Relaxed structures from a DFT study of the aqueous cleavage of the Si-O bond of Si(CH3)2(OH)-OSi(OH)3 (a cluster model of a low-k organosilicate) by acid hydrolysis with H3O⁺; 3 further explicit waters

They can include metastable forms and fragments. Learned potentials proposed many of the starting structures.

The reactants' complex (2 C, 19 H, 9 O and 2 Si atoms, charge +1, singlet), relaxed in B3LYP-D4 in a continuum of water:
32
pbc="F F F"
C -1.716 2.079 -2.06
Si -0.285 1.093 -1.432
C 1.193 1.051 -2.537
O 0.233 1.705 0.041
O -0.812 -0.455 -1.155
Si -1.046 -1.676 -0.128
O -1.23 -1.142 1.405
O -2.348 -2.482 -0.7
O 0.261 -2.675 -0.045
O 0.847 -0.685 3.151
O -1.875 1.459 1.784
O 2.163 0.513 1.316
O 2.776 -1.476 -0.163
H -1.417 3.121 -2.259
H -2.102 1.645 -2.997
H -2.537 2.089 -1.324
H 2.001 0.453 -2.087
H 1.572 2.07 -2.718
H 0.933 0.603 -3.509
H -0.474 1.784 0.727
H -1.588 -0.229 1.554
H -2.684 -3.244 -0.204
H 0.292 -3.44 -0.641
H 1.936 -1.992 -0.134
H 0.094 -1.008 2.601
H 1.295 -1.48 3.478
H -2.724 1.811 1.471
H -1.802 1.742 2.71
H 1.68 0.056 2.104
H 1.444 1.02 0.803
H 3.447 -2.049 0.241
H 2.472 -0.263 0.709

The products' complex (2 C, 19 H, 9 O and 2 Si atoms, charge +1, singlet), relaxed in B3LYP-D4 in a continuum of water:
32
pbc="F F F"
C 2.767 -2.089 0.775
Si 0.98 -1.632 0.894
C -0.116 -2.902 1.66
O 0.332 -1.24 -0.58
O -1.9 0.612 1.826
Si -2.398 0.852 0.289
O -2.282 -0.462 -0.665
O -3.987 1.213 0.286
O -1.46 2.082 -0.299
O -0.866 2.072 -2.936
O 1.406 0.907 -1.945
O 1.061 2.032 0.328
O 0.847 -0.169 1.756
H 3.196 -2.24 1.78
H 2.889 -3.026 0.207
H 3.342 -1.297 0.269
H 0.201 -3.113 2.694
H -1.161 -2.555 1.682
H -0.073 -3.844 1.089
H 0.791 -0.571 -1.143
H -1.374 -0.849 -0.731
H -4.296 2.012 0.738
H -1.352 2.144 -1.285
H 0.671 1.311 -2.468
H 1.252 -0.122 2.638
H -1.444 1.53 -3.498
H 2.203 0.936 -2.496
H -0.954 0.391 1.964
H 0.065 2.184 0.176
H 1.364 1.659 -0.58
H -0.801 2.93 -3.387
H 1.096 1.245 0.961

An intermediate (2 C, 19 H, 9 O and 2 Si atoms, charge +1, singlet), relaxed in B3LYP-D4 in a continuum of water:
32
pbc="F F F"
C 0.972 0.93 -2.182
Si -0.404 0.348 -1.077
C -0.817 -1.462 -0.964
O -1.28 1.435 -0.156
O 0.755 0.285 0.468
Si 0.603 1.206 1.863
O 1.843 0.878 2.844
O -0.799 0.814 2.607
O 0.751 2.793 1.518
O -4.142 -0.229 -1.907
O 2.636 -1.41 0.422
O 2.695 -1.685 3.155
O -1.759 0.666 -2.514
H 0.723 0.873 -3.252
H 1.219 1.977 -1.941
H 1.876 0.329 -2.001
H -1.123 -1.872 -1.938
H 0.04 -2.043 -0.592
H -1.651 -1.605 -0.257
H -1.988 1.938 -0.582
H 2.122 -0.052 3.03
H -1.588 0.88 2.044
H 0.082 3.165 0.923
H 1.525 -0.413 0.423
H -4.073 -0.87 -1.18
H -4.725 0.469 -1.567
H 2.735 -1.671 1.369
H 2.365 -2.216 -0.047
H 2.082 -2.314 3.57
H 3.538 -1.802 3.623
H -1.528 0.326 -3.395
H -2.689 0.329 -2.307
